Relaxed structures from a DFT study of the 180° domain wall on (010) in polar orthorhombic (Pca21) Hf0.375Zr0.625O2

They can include metastable forms and reference structures, such as a clean host or a free molecule. Learned potentials proposed many of the starting structures, and made any amorphous part.

The alloy with the wall at one place (27 Hf, 144 O and 45 Zr atoms), relaxed in r2SCAN+rVV10:
216
Lattice="5.0681 5.2553 0 -5.0681 5.2553 0 0.0597 -0.0201 45.5877" pbc="T T T"
O -1.321 1.554 0.011
O -1.321 4.106 0.005
O 3.751 4.1 0.013
O 1.222 6.319 0
O -1.32 6.811 0.014
O 1.227 9.015 0.025
Zr 0.036 2.543 1.225
Hf -2.518 5.333 1.216
Hf 2.558 5.337 1.22
Hf 0.031 7.776 1.223
O 1.737 1.849 2.263
O -0.804 5.973 2.255
O 4.254 5.974 2.265
O 1.723 7.11 2.269
O -0.853 3.376 2.834
O 1.671 4.446 2.797
O -3.38 4.461 2.819
O -0.843 8.631 2.823
Zr -2.574 2.748 3.901
Zr 2.503 2.749 3.897
Zr -0.037 5.101 3.893
Zr -0.033 10.356 3.895
O -1.277 1.422 4.919
O -3.81 6.432 4.918
O 1.257 6.427 4.918
O -1.276 6.674 4.919
O 1.258 3.812 5.256
O -1.277 4.04 5.263
O 3.789 4.039 5.257
O 1.257 9.068 5.265
Zr -0.018 2.463 6.279
Zr -2.55 5.394 6.281
Zr 2.514 5.392 6.281
Zr -0.016 7.712 6.283
O 1.807 1.911 7.285
O -0.719 5.934 7.278
O 4.345 5.935 7.269
O 1.816 7.171 7.28
O -0.757 3.318 7.98
O -3.281 4.529 7.979
O 1.775 4.532 7.979
O -0.768 8.569 7.97
Hf -2.573 2.786 8.976
Hf 2.494 2.78 8.974
Hf -0.039 5.071 8.973
Zr -0.04 10.336 8.971
O -1.305 1.405 9.944
O 1.224 6.472 9.934
O -1.305 6.644 9.938
O -3.832 6.472 9.951
O 1.224 3.835 10.334
O -1.303 4.022 10.343
O 3.764 4.006 10.339
O 1.237 9.094 10.351
Hf -0.036 2.449 11.308
Hf -2.566 5.416 11.307
Zr 2.492 5.411 11.312
Hf -0.037 7.702 11.303
O 1.794 1.925 12.295
O -0.741 5.945 12.293
O 4.338 5.95 12.294
O 1.784 7.183 12.299
O -0.714 3.312 13.012
O -3.241 4.564 13.015
O 1.815 4.559 13.024
O -0.716 8.568 13.006
Zr -2.562 2.785 14.003
Zr 2.504 2.779 14.003
Zr -0.036 5.083 14.007
Zr -0.025 10.342 14.001
O -1.283 1.407 14.99
O -3.823 6.468 14.998
O 1.244 6.471 14.989
O -1.294 6.647 14.992
O 1.241 3.834 15.383
O -1.286 4.023 15.394
O 3.783 4.025 15.37
O 1.255 9.106 15.383
Hf -0.022 2.452 16.356
Hf -2.558 5.415 16.356
Zr 2.509 5.412 16.358
Zr -0.023 7.715 16.361
O 1.804 1.92 17.348
O -0.738 5.94 17.349
O 4.356 5.944 17.34
O 1.81 7.175 17.364
O -0.716 3.303 18.063
O -3.241 4.545 18.056
O 1.816 4.553 18.065
O -0.723 8.572 18.066
Hf -2.546 2.792 19.051
Zr 2.506 2.784 19.058
Zr -0.021 5.093 19.053
Zr -0.02 10.344 19.051
O -1.291 1.405 20.038
O -3.818 6.471 20.041
O 1.263 6.475 20.04
O -1.28 6.661 20.042
O 1.257 3.854 20.439
O -1.285 4.029 20.415
O 3.785 4.04 20.434
O 1.259 9.091 20.413
Zr -0.028 2.464 21.413
Zr -2.559 5.408 21.412
Hf 2.518 5.424 21.405
Zr -0.016 7.723 21.41
O 1.804 1.921 22.409
O 4.338 5.943 22.409
O -0.732 5.953 22.408
O 1.817 7.17 22.417
O -0.743 3.324 23.105
O -3.268 4.547 23.114
O 1.813 4.553 23.101
O -0.712 8.58 23.117
Hf -2.548 2.786 24.108
Zr 2.519 2.785 24.101
Zr -0.008 5.101 24.101
Hf -0.014 10.345 24.102
O -1.275 1.425 25.097
O -3.824 6.455 25.104
O 1.261 6.473 25.114
O -1.273 6.683 25.114
O 1.254 3.823 25.47
O -1.279 4.051 25.457
O 3.8 4.066 25.463
O 1.251 9.072 25.459
Hf -0.032 2.481 26.454
Zr -2.566 5.4 26.47
Zr 2.511 5.402 26.474
Hf -0.032 7.742 26.46
O 1.679 1.884 27.519
O -0.858 6.07 27.555
O 4.221 6.07 27.558
O 1.66 7.122 27.552
O -0.772 3.406 28.078
O -3.314 4.543 28.109
O 1.774 4.539 28.12
O -0.766 8.663 28.086
Zr -2.455 2.711 29.129
Zr 2.601 2.706 29.127
Hf 0.042 10.419 29.148
Zr 0.054 5.19 29.151
O -1.27 1.463 30.344
O -1.271 6.731 30.35
O 1.266 3.686 30.371
O -1.271 4.177 30.373
O 3.796 4.178 30.373
O -3.816 6.384 30.355
O 1.261 6.382 30.418
O 1.254 8.943 30.35
Zr -0.07 2.681 31.586
Hf 2.455 5.133 31.601
Zr -2.622 5.165 31.596
Zr -0.059 7.937 31.59
O -1.78 3.345 32.625
O 3.279 3.343 32.619
O 0.758 9.729 32.647
O 0.773 4.477 32.656
O 0.846 1.801 33.176
O -1.68 6.004 33.186
O 3.383 6.008 33.175
O 0.824 7.076 33.208
Hf 0.01 0.133 34.269
Hf 0.014 5.383 34.273
Zr -2.522 7.729 34.264
Zr 2.545 7.726 34.26
O 1.251 3.802 35.283
O -1.267 4.048 35.28
O 3.796 4.056 35.265
O 1.256 9.069 35.275
O -1.265 1.414 35.621
O -3.819 6.445 35.627
O 1.26 6.433 35.626
O -1.271 6.663 35.618
Hf -0.008 2.772 36.633
Zr -2.539 5.089 36.638
Zr 2.538 5.09 36.637
Zr 0.006 8.021 36.637
O -1.807 3.311 37.644
O 3.257 3.315 37.631
O 0.723 4.517 37.645
O 0.715 9.786 37.65
O 0.714 1.896 38.314
O -1.801 5.95 38.32
O 3.26 5.944 38.334
O 0.747 7.156 38.321
Hf -0.002 0.148 39.328
Zr 0.008 5.392 39.328
Zr -2.539 7.718 39.319
Hf 2.536 7.711 39.329
O 1.27 3.82 40.348
O -1.276 4.031 40.333
O 3.8 4.054 40.339
O 1.264 9.07 40.32
O -1.274 1.422 40.683
O -3.81 6.431 40.674
O 1.277 6.439 40.691
O -1.269 6.684 40.681
Zr 0.015 2.755 41.705
Zr -2.512 5.108 41.69
Hf 2.557 5.101 41.689
Zr 0.02 8.016 41.698
O -1.682 3.423 42.806
O 3.375 3.428 42.793
O -4.228 4.486 42.76
O 0.846 4.497 42.752
O 0.787 1.894 43.333
O -1.759 6.021 43.319
O 3.3 6.021 43.316
O 0.774 7.159 43.345
Hf 2.49 2.522 44.375
Zr -0.063 5.312 44.361
Zr 4.993 5.314 44.362
Hf 2.482 7.781 44.38
O 1.289 3.75 45.578
O -3.782 6.295 45.575
